Relaxed point defects in Te2O5 (P21)

Each is one defect in a periodic cell, named by the atoms that it adds and removes. Nearby atoms may have rearranged, and its site needn't be the most stable one. Unless it was free, the lattice is the bulk crystal's, which may come from another functional.

One O vacancy (O59Te24), relaxed in r2SCAN:
83
Lattice="7.3964 0 -7.7333 -5.4109 9.4597 -0.0461 14.2471 -9.4597 7.9176" pbc="T T T"
O 6.16 0.431 -6.17
O 6.061 5.243 -6.135
O 3.334 5.783 -6.008
Te 2 4.728 -4.816
Te 7.378 4.767 -4.825
Te 7.146 -0.216 -4.673
O 7.073 1.444 -3.852
O 1.669 6.367 -3.945
O 0.153 8.56 -3.882
O 12.498 -3.083 -3.847
O 5.713 3.961 -3.845
O 11.102 -0.705 -3.743
Te 10.833 -2.338 -2.858
Te 5.365 2.405 -2.871
Te 10.832 2.425 -2.849
Te -0.044 6.907 -2.849
O -1.337 8.022 -1.78
O 14.832 -1.429 -1.655
O 9.464 -1.339 -1.659
O 4.065 3.447 -1.741
O 9.466 3.396 -1.656
O 6.721 -1.958 -1.585
O 6.731 2.789 -1.582
O 17.555 -6.67 -1.457
O 12.135 -1.934 -1.507
O 1.324 2.724 -1.489
O 2.81 0.714 -0.82
O 0.018 5.507 -0.767
O 10.851 -3.984 -0.66
O 5.457 0.723 -0.749
O 8.153 0.748 -0.654
O 10.839 0.746 -0.665
O 2.745 5.5 -0.689
O 13.554 -3.989 -0.582
O 16.252 -4.009 -0.598
O 13.528 0.74 -0.611
Te 4.056 -0.499 -0.107
Te -1.369 4.24 -0.062
Te 9.472 -0.482 -0.003
Te 14.872 -0.5 -0.033
Te 4.059 4.253 -0.038
Te 14.87 -5.227 0.058
Te 6.8 -2.839 0.143
Te 6.788 1.871 0.12
Te 17.599 -7.59 0.242
Te 17.595 -2.859 0.233
Te 12.198 -2.847 0.19
Te 1.408 1.771 0.193
O 2.752 3.128 0.727
O -2.75 7.876 0.661
O 5.4 -1.609 0.777
O 8.098 -1.597 0.784
O 10.816 -1.621 0.848
O 13.522 -1.606 0.817
O 5.427 3.109 0.771
O 8.103 3.095 0.782
O -0.04 3.188 0.8
O 16.216 -6.369 0.902
O 18.9 -6.345 0.886
O 16.207 -1.631 0.867
O 4.049 0.425 1.607
O 9.551 -4.271 1.699
O 9.517 0.429 1.695
O 14.915 -4.345 1.775
O 6.773 -3.676 1.805
O 6.746 1.01 1.773
O 12.21 -3.684 1.857
O 12.19 1.015 1.854
Te 10.847 -4.681 3.044
Te 5.37 0.043 2.962
Te 10.817 0.028 3.056
O 5.083 1.675 3.834
O 10.564 -3.055 3.926
O 15.951 -7.809 3.991
O 9.135 -0.71 4.047
O 9.165 -5.402 4.068
O 14.642 -5.437 4.203
Te 8.842 -2.352 4.903
Te 14.281 -7.088 5.06
O 12.903 -6.041 6.176
O 10.133 -1.955 6.267
O 14.195 -8.762 7.052
O 11.566 -3.982 7.185
